Relaxed surfaces of CuIn3P2Se2 (P-4m2)

Miller indices refer to the conventional cell with roughly a = 4.1 Å, c = 11.6 Å. A slab's termination, or an adsorbate's site, needn't be the most stable one. Unless it was free, the lattice is the bulk crystal's, which may come from another functional.

A (001) slab (CuIn3P2Se2), relaxed in r2SCAN+rVV10 with the first 4 atoms held:
8
Lattice="4.1398 0 0 0 4.1398 0 0 0 24.6946" pbc="T T F"
In 2.07 2.07 10.017
P 0 2.07 11.489
In 0 0 12.971
P 2.07 0 14.453
Cu 0 0 7.513
Se 2.07 0 8.263
In 2.07 2.07 16.019
Se 0 2.07 17.508
